Relaxed structures: Fm-3m RbI(100) on R-3m Bi2Te2S(0001)

3 cells of RbI(100) on 5 of Bi2Te2S(0001), with [001] along [10-10]; the film is strained by +0.9% and −3.0% in the plane and +0.4% along its normal. The learned potential PET-MAD placed the film on the substrate, for up to three pairs of terminations. DFT then relaxed up to 6 Å on each side of the interface, with the rest of the substrate held and the rest of the film rigid, and the same atoms of each slab alone.

The interface (30 Bi, 15 I, 15 Rb, 15 S and 30 Te atoms), relaxed in r2SCAN+rVV10:
105
Lattice="0 7.3771 0 -10.648 -3.6886 0 0 0 60.48" pbc="T T F"
Te -10.642 -3.686 7.476
Te -8.512 0.003 7.476
Te -4.253 0.003 7.476
Te -6.383 3.692 7.476
Te -2.124 3.692 7.476
Bi -8.513 -2.454 9.248
Bi -10.643 1.235 9.248
Bi -6.384 1.235 9.248
Bi -2.124 1.235 9.248
Bi -4.254 4.924 9.248
S -10.643 -1.227 10.99
S -6.384 -1.227 10.99
S -8.514 2.462 10.99
S -4.254 2.462 10.99
S -2.125 6.15 10.99
Bi -8.518 0 12.715
Bi -4.259 0 12.715
Bi 0 0 12.715
Bi -6.389 3.689 12.715
Bi -2.13 3.689 12.715
Te -8.518 -2.459 14.492
Te -6.389 1.229 14.492
Te -2.13 1.23 14.492
Te -4.259 4.918 14.492
Te 0 4.918 14.492
Te -6.389 -1.23 17.671
Te -8.518 2.459 17.671
Te -4.259 2.459 17.671
Te 0 2.459 17.671
Te -2.13 6.148 17.671
Bi -8.518 0 19.448
Bi -4.259 0 19.448
Bi 0 0 19.448
Bi -6.389 3.689 19.448
Bi -2.13 3.689 19.448
S -8.518 -2.459 21.178
S -6.389 1.229 21.178
S -2.13 1.23 21.178
S -4.259 4.918 21.178
S 0 4.918 21.178
Bi -6.389 -1.23 22.908
Bi -8.518 2.459 22.908
Bi -4.259 2.459 22.908
Bi 0 2.459 22.908
Bi -2.13 6.148 22.908
Te -8.518 0 24.685
Te -4.259 0 24.685
Te 0 0 24.685
Te -6.389 3.689 24.685
Te -2.13 3.689 24.685
Te -8.518 -2.459 27.865
Te -6.389 1.229 27.865
Te -2.13 1.23 27.865
Te -4.259 4.918 27.865
Te 0 4.918 27.865
Bi -6.389 -1.23 29.642
Bi -8.518 2.459 29.642
Bi -4.259 2.459 29.642
Bi 0 2.459 29.642
Bi -2.13 6.148 29.642
S -8.521 -0.014 31.383
S -4.249 0.008 31.366
S -6.38 3.673 31.375
S -2.14 3.699 31.367
S -0.014 7.362 31.375
Bi -8.524 -2.456 33.127
Bi -6.394 1.219 33.117
Bi -2.127 1.21 33.095
Bi -4.272 4.898 33.096
Bi -0.005 4.906 33.115
Te -6.4 -1.251 34.892
Te -10.641 -1.249 34.894
Te -8.519 2.437 34.876
Te -4.254 2.454 34.874
Te -2.139 6.145 34.873
Rb -8.59 0.561 38.334
Rb -1.489 0.573 38.328
Rb -5.045 4.26 38.328
I -5.038 0.557 38.356
I -1.495 4.24 38.352
I -8.591 4.289 38.379
Rb -5.043 0.545 42.008
I -1.494 0.548 41.97
I -8.592 0.552 41.97
Rb -8.592 4.239 42.016
I -5.042 4.234 41.97
Rb -1.492 4.236 42.007
Rb -8.59 0.534 45.651
I -5.04 0.534 45.651
Rb -1.491 0.534 45.651
I -8.59 4.222 45.651
Rb -5.04 4.222 45.651
I -1.491 4.222 45.651
I -8.592 0.534 49.318
Rb -5.03 0.543 49.325
I -1.494 0.534 49.318
Rb -8.579 4.231 49.325
I -5.043 4.223 49.318
Rb -1.481 4.231 49.325
Rb -8.589 0.536 52.974
I -5.04 0.535 52.996
Rb -1.49 0.536 52.974
I -8.59 4.224 52.996
Rb -5.039 4.225 52.974
I -1.491 4.224 52.996

The strained slab of Fm-3m RbI(100) alone (15 I and 15 Rb atoms), relaxed in r2SCAN+rVV10:
30
Lattice="0 7.3771 0 -10.648 -3.6886 0 0 0 28" pbc="T T F"
Rb -8.588 0.528 6.673
I -5.04 0.53 6.654
Rb -1.489 0.528 6.673
I -8.589 4.218 6.654
Rb -5.039 4.217 6.673
I -1.49 4.218 6.654
I -8.588 0.527 10.333
Rb -5.038 0.526 10.331
I -1.49 0.527 10.333
Rb -8.587 4.214 10.331
I -5.039 4.216 10.333
Rb -1.489 4.214 10.331
Rb -8.588 0.524 14.001
I -5.038 0.524 14.001
Rb -1.489 0.524 14.001
I -8.588 4.213 14.001
Rb -5.038 4.213 14.001
I -1.489 4.213 14.001
I -8.59 0.525 17.668
Rb -5.028 0.533 17.675
I -1.492 0.525 17.668
Rb -8.578 4.222 17.675
I -5.041 4.213 17.668
Rb -1.479 4.222 17.675
Rb -8.587 0.526 21.324
I -5.039 0.526 21.346
Rb -1.488 0.527 21.324
I -8.588 4.214 21.346
Rb -5.037 4.215 21.324
I -1.489 4.214 21.346
